Relaxed structures from a DFT study of these cases:
- MoO2Cl2 adsorbed on a full inhibitor layer of trimethoxy(propyl)silane (bound by Si(nPr)(OMe)3 + H* → SiC5H13O2* + CH4O; 1.8 per nm²) on TiN(111), with a full layer of O in the places of the next N, and H on one O in three
- the reaction O-H* + MoO2Cl2 → O-MoOCl2(OH)* at a full inhibitor layer of trimethoxy(propyl)silane (bound by Si(nPr)(OMe)3 + H* → SiC5H13O2* + CH4O; 1.8 per nm²) on TiN(111), with a full layer of O in the places of the next N, and H on one O in three
- the reaction O-H* + MoO2Cl2 → O-MoO2Cl* + HCl at a full inhibitor layer of trimethoxy(propyl)silane (bound by Si(nPr)(OMe)3 + H* → SiC5H13O2* + CH4O; 1.8 per nm²) on TiN(111), with a full layer of O in the places of the next N, and H on one O in three
- the reaction O-[C5H13O2Si]* + MoO2Cl2 → O-MoO2Cl* + [C5H13O2Si]Cl at a full inhibitor layer of trimethoxy(propyl)silane (bound by Si(nPr)(OMe)3 + H* → SiC5H13O2* + CH4O; 1.8 per nm²) on TiN(111), with a full layer of O in the places of the next N, and H on one O in three
- the reaction O-H* + MoO2Cl2 → O-MoO2Cl* + HCl at a full inhibitor layer of trimethoxy(propyl)silane (bound by Si(nPr)(OMe)3 + H* → SiC5H13O2* + CH4O; 1.8 per nm²), less one molecule per cell, on TiN(111), with a full layer of O in the places of the next N, and H on one O in three

They can include metastable forms and reference structures, such as a clean host or a free molecule. Learned potentials proposed many of the starting structures, and made any amorphous part.

A slab (C15ClH42MoN63O50Si3Ti84), relaxed in r2SCAN+rVV10 with the first 84 atoms held:
259
Lattice="13.6884 0 0 -6.8442 11.8545 0 0 0 30" pbc="T T F"
O 4.563 0 6
O 1.629 0.565 6
O 12.385 1.129 6
O 9.452 1.694 6
O 6.518 2.258 6
O 3.585 2.823 6
O 0.652 3.387 6
O -2.281 3.952 6
O 8.474 4.516 6
O 5.541 5.081 6
O 2.607 5.645 6
O -0.326 6.21 6
O -3.259 6.774 6
O 7.496 7.339 6
O 4.563 7.903 6
O 1.63 8.467 6
O -1.304 9.032 6
O -4.237 9.597 6
O 6.518 10.161 6
O 3.585 10.726 6
O 0.652 11.29 6
Ti 9.126 0 6.95
Ti 6.192 0.565 6.95
Ti 3.259 1.129 6.95
Ti 0.326 1.694 6.95
Ti 11.081 2.258 6.95
Ti 8.148 2.823 6.95
Ti 5.215 3.387 6.95
Ti 2.281 3.952 6.95
Ti -0.652 4.516 6.95
Ti 10.103 5.081 6.95
Ti 7.17 5.645 6.95
Ti 4.237 6.21 6.95
Ti 1.304 6.774 6.95
Ti -1.63 7.339 6.95
Ti -4.563 7.903 6.95
Ti 6.192 8.467 6.95
Ti 3.259 9.032 6.95
Ti 0.326 9.597 6.95
Ti -2.607 10.161 6.95
Ti -5.541 10.726 6.95
Ti 5.215 11.29 6.95
N 0 0 8.169
N 10.755 0.565 8.169
N 7.822 1.129 8.169
N 4.889 1.694 8.169
N 1.956 2.258 8.169
N -0.978 2.823 8.169
N 9.777 3.387 8.169
N 6.844 3.952 8.169
N 3.911 4.516 8.169
N 0.978 5.081 8.169
N -1.956 5.645 8.169
N 8.8 6.21 8.169
N 5.866 6.774 8.169
N 2.933 7.339 8.169
N 0 7.903 8.169
N -2.933 8.467 8.169
N 7.822 9.032 8.169
N 4.889 9.597 8.169
N 1.956 10.161 8.169
N -0.978 10.726 8.169
N -3.911 11.29 8.169
Ti 4.563 0 9.389
Ti 1.629 0.565 9.389
Ti 12.385 1.129 9.389
Ti 9.452 1.694 9.389
Ti 6.518 2.258 9.389
Ti 3.585 2.823 9.389
Ti 0.652 3.387 9.389
Ti -2.281 3.952 9.389
Ti 8.474 4.516 9.389
Ti 5.541 5.081 9.389
Ti 2.607 5.645 9.389
Ti -0.326 6.21 9.389
Ti -3.259 6.774 9.389
Ti 7.496 7.339 9.389
Ti 4.563 7.903 9.389
Ti 1.63 8.467 9.389
Ti -1.304 9.032 9.389
Ti -4.237 9.597 9.389
Ti 6.518 10.161 9.389
Ti 3.585 10.726 9.389
Ti 0.652 11.29 9.389
N 6.199 0.564 10.613
N 3.264 1.125 10.611
N 0.321 1.694 10.615
N 11.082 2.254 10.613
N 8.149 2.819 10.614
N 5.215 3.393 10.613
N 2.286 3.945 10.612
N -0.648 4.518 10.607
N 10.108 5.079 10.615
N 7.172 5.646 10.612
N 4.24 6.215 10.614
N 1.31 6.776 10.617
N -1.626 7.338 10.612
N 9.127 7.897 10.614
N 6.197 8.472 10.614
N 3.263 9.032 10.618
N 0.326 9.593 10.61
N -2.603 10.158 10.608
N -5.539 10.729 10.618
N 5.211 11.288 10.613
N 2.284 11.847 10.61
Ti 10.747 0.573 11.841
Ti 7.836 1.115 11.847
Ti 4.901 1.695 11.818
Ti 1.958 2.243 11.817
Ti -0.987 2.834 11.838
Ti 9.777 3.387 11.829
Ti 6.86 3.95 11.841
Ti 3.909 4.531 11.844
Ti 0.993 5.081 11.825
Ti -1.947 5.64 11.843
Ti 5.878 6.787 11.844
Ti 2.939 7.337 11.841
Ti 0.007 7.905 11.833
Ti -2.921 8.474 11.85
Ti 7.835 9.024 11.823
Ti -0.961 10.725 11.821
Ti 6.837 11.846 11.831
Ti 8.804 6.202 11.854
Ti 4.897 9.588 11.854
Ti 1.942 10.153 11.851
Ti -3.899 11.281 11.85
N 4.558 0.004 13.048
N -4.249 9.607 13.046
N 1.633 0.576 13.062
N 12.398 1.114 13.065
N 9.456 1.696 13.074
N 6.513 2.264 13.053
N 3.592 2.813 13.064
N 0.656 3.384 13.062
N -2.272 3.941 13.063
N 8.48 4.53 13.068
N 5.537 5.064 13.058
N 2.615 5.635 13.062
N -0.331 6.203 13.063
N -3.259 6.769 13.051
N 7.494 7.344 13.076
N 4.552 7.895 13.077
N 1.639 8.459 13.071
N -1.296 9.026 13.07
N 6.526 10.156 13.079
N 3.605 10.721 13.062
N 0.661 11.299 13.06
Ti 6.157 0.581 14.19
Ti 11.121 2.214 14.243
Ti 8.131 2.859 14.194
Ti 10.16 5.072 14.212
Ti 1.298 6.713 14.192
Ti -4.527 7.935 14.196
Ti 0.366 9.613 14.196
Ti -2.665 10.138 14.236
Ti -5.524 10.781 14.248
Ti 3.261 1.138 14.319
Ti 0.33 1.694 14.308
Ti 5.211 3.38 14.33
Ti 2.271 3.953 14.283
Ti -0.643 4.51 14.312
Ti 7.103 5.621 14.255
Ti 4.278 6.18 14.252
Ti -1.707 7.318 14.279
Ti 6.144 8.444 14.258
Ti 3.268 9.083 14.274
Ti 5.216 11.289 14.339
Ti 2.326 11.802 14.251
O -0.969 2.823 15.247
O 3.913 4.496 15.235
O -3.881 11.303 15.243
O 10.759 0.557 15.266
O 7.833 1.134 15.347
O 4.904 1.681 15.266
O 1.964 2.249 15.257
O 6.849 3.935 15.253
O 0.979 5.068 15.255
O -1.941 5.644 15.269
O 8.81 6.209 15.321
O 5.88 6.766 15.274
O -0.008 7.898 15.346
O -2.927 8.474 15.259
O 4.9 9.597 15.261
O 1.939 10.148 15.265
O -6.844 11.852 15.262
O -1.009 10.756 15.433
O 9.767 3.386 15.498
O 2.905 7.322 15.513
O 7.849 9.023 15.485
H 8.014 1.235 16.311
H 8.854 6.411 16.29
H 0.207 7.749 16.304
Si 9.711 3.458 17.167
H -1.693 4.24 17.244
Si 2.843 7.267 17.19
Si 8.001 8.973 17.162
H 1.834 0.42 17.344
H 2.254 4.397 17.279
H 4.598 5.586 17.253
Mo -0.938 10.817 17.338
H 12.12 1.651 17.431
H 5.836 7.992 17.359
H 3.105 10.552 17.38
H 4.351 3.084 17.517
H 6.97 5.589 17.507
O 1.22 7.211 17.516
O 8.904 7.643 17.491
O 8.928 2.073 17.601
H -2.766 7.255 17.64
O 8.834 4.728 17.686
O -4.862 10.252 17.71
O 0.557 11.51 17.716
H 0.442 3.011 17.796
H 6.939 3.851 17.829
H 5.747 9.664 17.773
C 11.387 3.637 17.924
C 3.758 5.827 17.91
O 3.478 8.575 17.876
C 6.35 8.766 17.933
O -0.939 9.221 17.902
H -6.521 11.518 17.874
C -5.437 11.521 18.007
C 2.907 4.572 18.137
C 7.459 4.783 18.056
C 3.006 9.862 18.219
C 12.134 2.344 18.277
C -3.597 7.551 18.282
C 3.74 3.331 18.389
H 1.959 9.826 18.52
Cl 4.466 0.139 18.609
H 3.096 2.473 18.59
C -0.114 2.647 18.664
H -3.365 8.513 18.738
H -2.425 4.248 18.828
C 0.76 6.933 18.845
H 0.278 5.954 18.855
H 4.202 6.161 18.855
C 8.708 1.83 18.995
H 2.242 4.732 18.99
H -3.758 6.792 19.049
H -5.203 11.771 19.043
H 0.4 1.768 19.053
H 11.621 1.837 19.102
H 7.394 4.993 19.127
H 0.048 7.703 19.13
H 3.608 10.22 19.059
H 7.636 1.76 19.182
H 4.405 3.461 19.249
H 9.181 0.887 19.268
H -0.073 3.42 19.438
C 6.359 8.374 19.415
H 6.906 7.434 19.538
H 9.125 2.636 19.607
H 1.593 6.931 19.554
H 5.326 8.171 19.714
H 8.011 9.599 20.137
H 6.437 10.385 20.23
C 6.952 9.427 20.344
H 6.862 9.123 21.389

A slab (C15Cl2H43MoN63O50Si3Ti84), relaxed in r2SCAN+rVV10 with the first 84 atoms held:
261
Lattice="13.6884 0 0 -6.8442 11.8545 0 0 0 30" pbc="T T F"
O 4.563 0 6
O 1.629 0.565 6
O 12.385 1.129 6
O 9.452 1.694 6
O 6.518 2.258 6
O 3.585 2.823 6
O 0.652 3.387 6
O -2.281 3.952 6
O 8.474 4.516 6
O 5.541 5.081 6
O 2.607 5.645 6
O -0.326 6.21 6
O -3.259 6.774 6
O 7.496 7.339 6
O 4.563 7.903 6
O 1.63 8.467 6
O -1.304 9.032 6
O -4.237 9.597 6
O 6.518 10.161 6
O 3.585 10.726 6
O 0.652 11.29 6
Ti 9.126 0 6.95
Ti 6.192 0.565 6.95
Ti 3.259 1.129 6.95
Ti 0.326 1.694 6.95
Ti 11.081 2.258 6.95
Ti 8.148 2.823 6.95
Ti 5.215 3.387 6.95
Ti 2.281 3.952 6.95
Ti -0.652 4.516 6.95
Ti 10.103 5.081 6.95
Ti 7.17 5.645 6.95
Ti 4.237 6.21 6.95
Ti 1.304 6.774 6.95
Ti -1.63 7.339 6.95
Ti -4.563 7.903 6.95
Ti 6.192 8.467 6.95
Ti 3.259 9.032 6.95
Ti 0.326 9.597 6.95
Ti -2.607 10.161 6.95
Ti -5.541 10.726 6.95
Ti 5.215 11.29 6.95
N 0 0 8.169
N 10.755 0.565 8.169
N 7.822 1.129 8.169
N 4.889 1.694 8.169
N 1.956 2.258 8.169
N -0.978 2.823 8.169
N 9.777 3.387 8.169
N 6.844 3.952 8.169
N 3.911 4.516 8.169
N 0.978 5.081 8.169
N -1.956 5.645 8.169
N 8.8 6.21 8.169
N 5.866 6.774 8.169
N 2.933 7.339 8.169
N 0 7.903 8.169
N -2.933 8.467 8.169
N 7.822 9.032 8.169
N 4.889 9.597 8.169
N 1.956 10.161 8.169
N -0.978 10.726 8.169
N -3.911 11.29 8.169
Ti 4.563 0 9.389
Ti 1.629 0.565 9.389
Ti 12.385 1.129 9.389
Ti 9.452 1.694 9.389
Ti 6.518 2.258 9.389
Ti 3.585 2.823 9.389
Ti 0.652 3.387 9.389
Ti -2.281 3.952 9.389
Ti 8.474 4.516 9.389
Ti 5.541 5.081 9.389
Ti 2.607 5.645 9.389
Ti -0.326 6.21 9.389
Ti -3.259 6.774 9.389
Ti 7.496 7.339 9.389
Ti 4.563 7.903 9.389
Ti 1.63 8.467 9.389
Ti -1.304 9.032 9.389
Ti -4.237 9.597 9.389
Ti 6.518 10.161 9.389
Ti 3.585 10.726 9.389
Ti 0.652 11.29 9.389
N 6.2 0.563 10.612
N 3.266 1.123 10.614
N 0.32 1.696 10.611
N 11.082 2.253 10.614
N 8.149 2.82 10.615
N 5.219 3.389 10.613
N 2.285 3.944 10.61
N -0.647 4.518 10.607
N 10.109 5.08 10.616
N 7.175 5.648 10.61
N 4.241 6.21 10.613
N 1.305 6.781 10.619
N -1.627 7.339 10.615
N -4.559 7.9 10.613
N 6.195 8.467 10.607
N 3.263 9.032 10.618
N 0.324 9.598 10.613
N -2.604 10.158 10.61
N -5.54 10.726 10.617
N 5.212 11.287 10.613
N 2.284 11.846 10.609
Ti 10.749 0.567 11.836
Ti 7.842 1.118 11.843
Ti 4.902 1.681 11.828
Ti 1.955 2.237 11.815
Ti -0.988 2.835 11.837
Ti 9.781 3.39 11.826
Ti 6.866 3.959 11.831
Ti 3.906 4.52 11.85
Ti 0.996 5.084 11.817
Ti -1.942 5.638 11.843
Ti 8.808 6.207 11.849
Ti 5.878 6.785 11.845
Ti 2.942 7.333 11.829
Ti 0.006 7.916 11.847
Ti 7.828 9.02 11.818
Ti 4.904 9.585 11.85
Ti 1.946 10.14 11.842
Ti -0.979 10.726 11.833
Ti -3.905 11.274 11.846
Ti -6.843 11.852 11.83
Ti -2.928 8.477 11.854
N 4.56 0 13.069
N 1.632 0.573 13.06
N 12.398 1.114 13.063
N 9.459 1.7 13.069
N 6.516 2.266 13.052
N 3.592 2.827 13.055
N 0.658 3.382 13.06
N -2.269 3.942 13.059
N 8.481 4.515 13.074
N 5.543 5.065 13.053
N 2.615 5.637 13.057
N -0.329 6.202 13.06
N -3.262 6.773 13.055
N 7.498 7.344 13.076
N 4.544 7.898 13.072
N 1.639 8.462 13.081
N -1.283 9.017 13.075
N -4.236 9.607 13.056
N 6.506 10.154 13.058
N 3.588 10.727 13.066
N 0.66 11.3 13.058
Ti 11.117 2.224 14.24
Ti 8.114 2.811 14.239
Ti 10.159 5.069 14.203
Ti 7.108 5.627 14.25
Ti 4.275 6.186 14.247
Ti 1.305 6.712 14.185
Ti -4.534 7.946 14.212
Ti -2.554 10.132 14.234
Ti -5.586 10.749 14.186
Ti 6.191 0.573 14.259
Ti 3.282 1.201 14.253
Ti 0.329 1.685 14.318
Ti 5.221 3.395 14.329
Ti 2.271 3.949 14.288
Ti -0.646 4.511 14.306
Ti -1.712 7.32 14.286
Ti 6.142 8.437 14.252
Ti 3.257 9.086 14.278
Ti 0.328 9.669 14.258
Ti 5.207 11.291 14.332
Ti 2.296 11.851 14.29
O 7.833 1.131 15.243
O 4.908 1.711 15.228
O -0.959 2.82 15.243
O 3.914 4.5 15.229
O -2.943 8.474 15.235
O 4.9 9.598 15.24
O 10.763 0.557 15.259
O 1.957 2.244 15.254
O 6.855 3.948 15.253
O 0.984 5.066 15.254
O -1.936 5.641 15.264
O 8.816 6.216 15.321
O 5.878 6.769 15.269
O 0.005 7.891 15.316
O 1.954 10.158 15.258
O -3.921 11.28 15.307
O -6.842 11.85 15.262
O -0.982 10.74 15.434
O 9.796 3.391 15.5
O 2.911 7.288 15.493
O 7.825 9.044 15.488
H 8.876 6.206 16.302
H 0.193 7.769 16.282
H -4.009 11.128 16.278
H 7.681 0.604 16.745
Si 9.789 3.496 17.177
H -1.565 4.214 17.223
Si 2.79 7.203 17.181
Si 7.895 9.114 17.168
H 2.604 4.138 17.338
H 4.696 5.728 17.255
H 5.667 8.333 17.308
O 4.32 0.188 17.437
O 7.401 0 17.484
H 1.635 0.642 17.463
H 12.213 1.672 17.525
O 1.177 7.11 17.49
H 4.889 3.236 17.586
O 8.931 4.833 17.605
H 7.048 5.666 17.645
O 8.777 7.801 17.571
O -4.929 10.45 17.573
H 2.783 10.584 17.586
Mo -1.134 11.131 17.623
O 9.02 2.165 17.694
H 7.07 3.904 17.815
H 0.564 5.148 17.766
O 3.323 8.603 17.763
H 5.677 9.996 17.752
C 11.476 3.675 17.918
C 3.827 5.846 17.912
Cl -1.447 8.86 17.877
C 6.216 9.057 17.915
H 0.548 2.915 18.127
C 7.583 4.824 18.088
C -5.433 11.669 18.138
C 3.211 4.464 18.186
C 0.458 6.124 18.235
H -0.591 6.413 18.231
C 2.681 9.755 18.285
H -6.512 11.615 18.281
C 12.151 2.371 18.365
C 4.267 3.405 18.469
H 1.619 9.57 18.461
H 3.815 2.447 18.731
H -3.449 6.929 18.7
H -2.33 4.335 18.787
H 4.225 6.257 18.849
C -4.29 7.604 18.843
C -0.144 2.632 18.925
H 2.534 4.532 19.042
C 8.774 1.929 19.081
H 11.535 1.882 19.126
H -4.933 11.837 19.091
H 7.59 4.934 19.175
H -3.92 8.547 19.247
H 3.158 10.012 19.235
H 9.15 0.94 19.341
H 7.7 1.945 19.269
H 4.918 3.709 19.295
H 0.813 6.091 19.266
H 0.265 1.756 19.43
C 6.125 8.624 19.384
H 8.691 7.151 19.54
H 6.578 7.633 19.499
H 5.067 8.495 19.627
H 9.263 2.68 19.714
H -0.165 3.446 19.656
Cl -0.998 11.328 19.945
H 7.821 9.73 20.199
H 6.28 10.578 20.311
C 6.752 9.594 20.377
H 6.632 9.239 21.402

A slab (C15Cl2H43MoN63O50Si3Ti84, net moment 1 μB), relaxed in r2SCAN+rVV10 with the first 84 atoms held:
261
Lattice="13.6884 0 0 -6.8442 11.8545 0 0 0 30" pbc="T T F"
O 4.563 0 6
O 1.629 0.565 6
O 12.385 1.129 6
O 9.452 1.694 6
O 6.518 2.258 6
O 3.585 2.823 6
O 0.652 3.387 6
O -2.281 3.952 6
O 8.474 4.516 6
O 5.541 5.081 6
O 2.607 5.645 6
O -0.326 6.21 6
O -3.259 6.774 6
O 7.496 7.339 6
O 4.563 7.903 6
O 1.63 8.467 6
O -1.304 9.032 6
O -4.237 9.597 6
O 6.518 10.161 6
O 3.585 10.726 6
O 0.652 11.29 6
Ti 9.126 0 6.95
Ti 6.192 0.565 6.95
Ti 3.259 1.129 6.95
Ti 0.326 1.694 6.95
Ti 11.081 2.258 6.95
Ti 8.148 2.823 6.95
Ti 5.215 3.387 6.95
Ti 2.281 3.952 6.95
Ti -0.652 4.516 6.95
Ti 10.103 5.081 6.95
Ti 7.17 5.645 6.95
Ti 4.237 6.21 6.95
Ti 1.304 6.774 6.95
Ti -1.63 7.339 6.95
Ti -4.563 7.903 6.95
Ti 6.192 8.467 6.95
Ti 3.259 9.032 6.95
Ti 0.326 9.597 6.95
Ti -2.607 10.161 6.95
Ti -5.541 10.726 6.95
Ti 5.215 11.29 6.95
N 0 0 8.169
N 10.755 0.565 8.169
N 7.822 1.129 8.169
N 4.889 1.694 8.169
N 1.956 2.258 8.169
N -0.978 2.823 8.169
N 9.777 3.387 8.169
N 6.844 3.952 8.169
N 3.911 4.516 8.169
N 0.978 5.081 8.169
N -1.956 5.645 8.169
N 8.8 6.21 8.169
N 5.866 6.774 8.169
N 2.933 7.339 8.169
N 0 7.903 8.169
N -2.933 8.467 8.169
N 7.822 9.032 8.169
N 4.889 9.597 8.169
N 1.956 10.161 8.169
N -0.978 10.726 8.169
N -3.911 11.29 8.169
Ti 4.563 0 9.389
Ti 1.629 0.565 9.389
Ti 12.385 1.129 9.389
Ti 9.452 1.694 9.389
Ti 6.518 2.258 9.389
Ti 3.585 2.823 9.389
Ti 0.652 3.387 9.389
Ti -2.281 3.952 9.389
Ti 8.474 4.516 9.389
Ti 5.541 5.081 9.389
Ti 2.607 5.645 9.389
Ti -0.326 6.21 9.389
Ti -3.259 6.774 9.389
Ti 7.496 7.339 9.389
Ti 4.563 7.903 9.389
Ti 1.63 8.467 9.389
Ti -1.304 9.032 9.389
Ti -4.237 9.597 9.389
Ti 6.518 10.161 9.389
Ti 3.585 10.726 9.389
Ti 0.652 11.29 9.389
N 6.201 0.563 10.61
N 3.265 1.122 10.613
N 0.32 1.696 10.611
N 11.082 2.253 10.614
N 8.149 2.82 10.614
N 5.219 3.389 10.612
N 2.285 3.944 10.61
N -0.647 4.518 10.607
N 10.109 5.081 10.616
N 7.175 5.648 10.61
N 4.24 6.21 10.613
N 1.305 6.781 10.619
N -1.627 7.339 10.615
N -4.559 7.9 10.613
N 6.196 8.467 10.607
N 3.263 9.032 10.618
N 0.325 9.597 10.613
N -2.604 10.158 10.609
N -5.54 10.726 10.617
N 5.212 11.287 10.613
N 2.285 11.845 10.609
Ti 10.749 0.567 11.835
Ti 7.843 1.118 11.841
Ti 4.902 1.682 11.825
Ti 1.956 2.237 11.814
Ti -0.988 2.835 11.837
Ti 9.781 3.391 11.825
Ti 6.867 3.959 11.833
Ti 3.907 4.52 11.849
Ti 0.996 5.084 11.817
Ti -1.942 5.637 11.844
Ti 8.808 6.208 11.849
Ti 5.878 6.785 11.844
Ti 2.939 7.335 11.831
Ti 0.006 7.916 11.847
Ti 7.829 9.021 11.819
Ti 4.905 9.584 11.848
Ti 1.946 10.14 11.842
Ti -0.979 10.725 11.832
Ti -3.906 11.274 11.845
Ti -6.844 11.851 11.829
Ti -2.927 8.477 11.853
N 4.559 0 13.066
N 1.632 0.572 13.059
N 12.398 1.114 13.063
N 9.459 1.699 13.069
N 6.516 2.268 13.05
N 3.592 2.827 13.054
N 0.658 3.382 13.06
N -2.269 3.942 13.059
N 8.481 4.515 13.075
N 5.543 5.066 13.053
N 2.615 5.637 13.057
N -0.329 6.202 13.061
N -3.262 6.773 13.056
N 7.499 7.343 13.075
N 4.544 7.898 13.072
N 1.638 8.463 13.081
N -1.283 9.016 13.075
N -4.235 9.608 13.056
N 6.507 10.154 13.059
N 3.588 10.728 13.067
N 0.662 11.298 13.058
Ti 11.116 2.225 14.239
Ti 8.112 2.808 14.241
Ti 10.158 5.067 14.205
Ti 4.275 6.186 14.247
Ti 1.305 6.715 14.186
Ti -4.534 7.947 14.211
Ti -2.552 10.133 14.235
Ti -5.584 10.747 14.187
Ti 6.19 0.569 14.251
Ti 3.284 1.2 14.251
Ti 0.329 1.685 14.319
Ti 5.221 3.393 14.328
Ti 2.271 3.949 14.29
Ti -0.646 4.512 14.307
Ti 7.108 5.627 14.251
Ti -1.713 7.322 14.288
Ti 6.143 8.437 14.251
Ti 3.257 9.085 14.279
Ti 0.331 9.665 14.257
Ti 5.207 11.291 14.334
Ti 2.292 11.852 14.297
O 7.831 1.128 15.239
O 4.911 1.706 15.228
O -0.959 2.819 15.242
O 3.914 4.499 15.228
O -2.941 8.478 15.237
O 4.901 9.599 15.24
O 10.763 0.555 15.258
O 1.958 2.244 15.253
O 6.855 3.947 15.253
O 0.984 5.065 15.253
O -1.936 5.641 15.264
O 8.816 6.218 15.321
O 5.878 6.769 15.269
O 0.001 7.895 15.321
O 1.954 10.158 15.259
O -3.919 11.282 15.308
O -6.843 11.85 15.262
O -0.985 10.76 15.417
O 9.797 3.388 15.499
O 2.911 7.286 15.493
O 7.823 9.041 15.487
H 8.874 6.227 16.302
H 0.185 7.773 16.287
H -3.988 11.145 16.281
H 7.661 0.573 16.781
Si 9.792 3.489 17.178
H -1.561 4.21 17.22
Si 2.79 7.199 17.182
Si 7.89 9.104 17.168
H 2.607 4.135 17.337
H 4.7 5.726 17.254
H 5.665 8.311 17.304
O 4.286 0.169 17.46
H 1.61 0.628 17.468
H 12.221 1.669 17.522
O 1.178 7.098 17.489
O 0.547 11.837 17.525
H 4.894 3.235 17.58
O 8.932 4.822 17.609
H 7.048 5.653 17.648
O 8.777 7.791 17.563
O -4.941 10.438 17.582
H 2.769 10.581 17.603
O 9.028 2.155 17.694
Mo -1.159 11.128 17.676
H 7.072 3.89 17.812
H 0.573 5.136 17.773
O 3.32 8.602 17.759
H 5.668 9.973 17.751
C 11.481 3.671 17.915
C 3.831 5.843 17.911
Cl -1.426 8.847 17.915
C 6.211 9.036 17.912
H 0.554 2.911 18.13
C 7.584 4.81 18.089
C -5.449 11.655 18.145
C 3.216 4.46 18.184
C 0.464 6.113 18.238
H -0.587 6.399 18.235
C 2.673 9.746 18.295
H -6.526 11.596 18.296
C 12.156 2.367 18.363
C 4.273 3.402 18.464
H 1.614 9.554 18.472
H 3.82 2.443 18.723
H -3.447 6.922 18.693
H -2.325 4.332 18.784
H 4.229 6.254 18.847
C -4.292 7.591 18.836
C -0.14 2.629 18.926
H 2.541 4.527 19.041
C 8.788 1.929 19.085
H 11.539 1.877 19.122
H -4.944 11.829 19.096
H 7.587 4.917 19.177
H -3.928 8.535 19.245
H 3.152 9.997 19.246
H 7.715 1.942 19.276
H 4.923 3.703 19.291
H 0.819 6.085 19.269
H 9.169 0.943 19.351
H 0.267 1.752 19.432
C 6.121 8.601 19.382
H 8.69 7.132 19.53
H 6.575 7.611 19.495
H 5.062 8.47 19.623
H 9.277 2.686 19.709
H -0.163 3.442 19.657
Cl -1.029 11.354 19.994
H 7.815 9.709 20.199
H 6.272 10.553 20.313
C 6.745 9.57 20.376
H 6.626 9.212 21.4
